Relaxed crystal structures

Sr2CePtO6 (C2/m), relaxed in r2SCAN:
{"group": "C2/m", "cell": {"a": 10.042, "b": 5.819, "c": 5.914, "beta": 125.01}, "sites": [["Sr", "4i", 0.2457, 0, 0.734], ["Ce", "2a", 0, 0, 0], ["Pt", "2d", 0, 0.5, 0.5], ["O", "4i", 0.2632, 0, 0.1809], ["O", "8j", 0.0454, 0.2599, 0.3088]]}

Sr2CaWO6 (C2/m), relaxed in r2SCAN:
{"group": "C2/m", "cell": {"a": 9.969, "b": 5.79, "c": 5.856, "beta": 124.78}, "sites": [["Sr", "4i", 0.2473, 0, 0.7343], ["Ca", "2a", 0, 0, 0], ["W", "2d", 0, 0.5, 0.5], ["O", "4i", 0.2753, 0, 0.1858], ["O", "8j", 0.0504, 0.267, 0.3253]]}

Sr2CaUO6 (P21/c), relaxed in r2SCAN:
{"group": "P2_1/n", "cell": {"a": 5.929, "b": 6.087, "c": 8.449, "beta": 89.75}, "sites": [["Sr", "4e", 0.9868, 0.0482, 0.2475], ["Ca", "2c", 0, 0.5, 0], ["U", "2b", 0.5, 0, 0], ["O", "4e", 0.1033, 0.4576, 0.2655], ["O", "4e", 0.687, 0.28, 0.0607], ["O", "4e", 0.2169, 0.1888, 0.9509]]}

CsSr2ReO6 (P21), relaxed in r2SCAN:
{"group": "P2_1", "cell": {"a": 6.005, "b": 6.022, "c": 8.669, "beta": 90.83}, "sites": [["Cs", "2a", 0.759, 0.99, 0.4997], ["Sr", "2a", 0.755, 0.0306, 0.0004], ["Sr", "2a", 0.7383, 0.5009, 0.7378], ["Re", "2a", 0.2435, -0.0039, 0.7756], ["O", "2a", 0.1853, 0.978, 0.9903], ["O", "2a", 0.2778, -0.0013, 0.5637], ["O", "2a", 0.4419, 0.2352, 0.8106], ["O", "2a", 0.0582, 0.746, 0.7572], ["O", "2a", 0.0039, 0.1912, 0.7617], ["O", "2a", 0.4898, 0.8027, 0.8101]]}

CsSr2ReO6 (Pc), relaxed in r2SCAN:
{"group": "Pn", "cell": {"a": 6.017, "b": 6.145, "c": 8.517, "beta": 90.75}, "sites": [["Cs", "2a", 0, 0.7419, 0.75], ["Sr", "2a", 0.9871, 0.8112, 0.2486], ["Sr", "2a", 0.0002, 0.2724, -0.002], ["Re", "2a", 0.5013, 0.7554, 0.0021], ["O", "2a", 0.4096, 0.7463, 0.2127], ["O", "2a", 0.5295, 0.7832, 0.7838], ["O", "2a", 0.7118, 0.9861, 0.0243], ["O", "2a", 0.341, 0.5033, 0.9561], ["O", "2a", 0.2748, 0.9703, 0.9822], ["O", "2a", 0.7528, 0.5847, 0.0485]]}

CsBaSrReO6 (Pc), relaxed in r2SCAN:
{"group": "Pn", "cell": {"a": 6.132, "b": 6.13, "c": 8.645, "beta": 90.36}, "sites": [["Cs", "2a", 0, 0.7476, 0.75], ["Ba", "2a", 0.9952, 0.7708, 0.2499], ["Sr", "2a", 0.0004, 0.2565, -0.0011], ["Re", "2a", 0.501, 0.7521, -0.0001], ["O", "2a", 0.4526, 0.7508, 0.2148], ["O", "2a", 0.5193, 0.7636, 0.7832], ["O", "2a", 0.7175, 0.9715, 0.0156], ["O", "2a", 0.3053, 0.5195, 0.9769], ["O", "2a", 0.2843, 0.9708, 0.9871], ["O", "2a", 0.7323, 0.5531, 0.0213]]}

CsSr2ReO6 (P4/n), relaxed in r2SCAN:
{"group": "P4/n", "origin": 2, "cell": {"a": 6, "c": 8.706}, "sites": [["Sr", "2a", 0.25, 0.75, 0], ["Cs", "2b", 0.25, 0.75, 0.5], ["Re", "2c", 0.25, 0.25, 0.7759], ["Sr", "2c", 0.25, 0.25, 0.2657], ["O", "2c", 0.25, 0.25, 0.9925], ["O", "2c", 0.25, 0.25, 0.5629], ["O", "8g", 0.5054, 0.432, 0.7841]]}

CsSr2ReO6 (P21/m), relaxed in r2SCAN:
{"group": "P2_1/m", "cell": {"a": 6.048, "b": 5.993, "c": 8.633, "beta": 91.03}, "sites": [["Cs", "2e", 0.7612, 0.25, 0.5002], ["Sr", "2e", 0.7565, 0.25, 0.0046], ["Sr", "2e", 0.7372, 0.75, 0.7365], ["Re", "2e", 0.2451, 0.25, 0.7767], ["O", "2e", 0.1839, 0.25, 0.9908], ["O", "2e", 0.281, 0.25, 0.5638], ["O", "4f", 0.4682, 0.4678, 0.8127], ["O", "4f", 0.0343, 0.4763, 0.7588]]}

RbSr2ReO6 (P-1), relaxed in r2SCAN:
{"group": "P-1", "cell": {"a": 5.991, "b": 6.031, "c": 8.469, "alpha": 91.86, "beta": 91.45, "gamma": 89.95}, "sites": [["Sr", "2i", 0.9835, 0.0381, 0.2551], ["Rb", "2i", 0.4982, 0.5205, 0.2484], ["Re", "1d", 0.5, 0, 0], ["Re", "1g", 0, 0.5, 0.5], ["Sr", "1c", 0, 0.5, 0], ["Sr", "1f", 0.5, 0, 0.5], ["O", "2i", 0.412, 1.0106, 0.213], ["O", "2i", 0.7051, 0.2291, 0.0423], ["O", "2i", 0.2641, 0.1954, 0.9498], ["O", "2i", 0.9549, 0.5421, 0.7165], ["O", "2i", 0.1698, 0.2375, 0.5379], ["O", "2i", 0.7521, 0.3145, 0.4783]]}

CsSr2ReO6 (C2/m), relaxed in r2SCAN:
{"group": "C2/m", "cell": {"a": 8.469, "b": 8.58, "c": 8.607, "beta": 90.57}, "sites": [["Cs", "4g", 0, 0.2432, 0], ["Sr", "4h", 0, 0.2372, 0.5], ["Sr", "4i", 0.2609, 0, 0.7625], ["Re", "4i", 0.2447, 0, 0.277], ["O", "4i", 0.0264, 0, 0.244], ["O", "4i", 0.1952, 0, 0.4914], ["O", "4i", 0.2721, 0, 0.0638], ["O", "4i", 0.4633, 0, 0.3215], ["O", "8j", 0.2486, 0.2196, 0.2899]]}
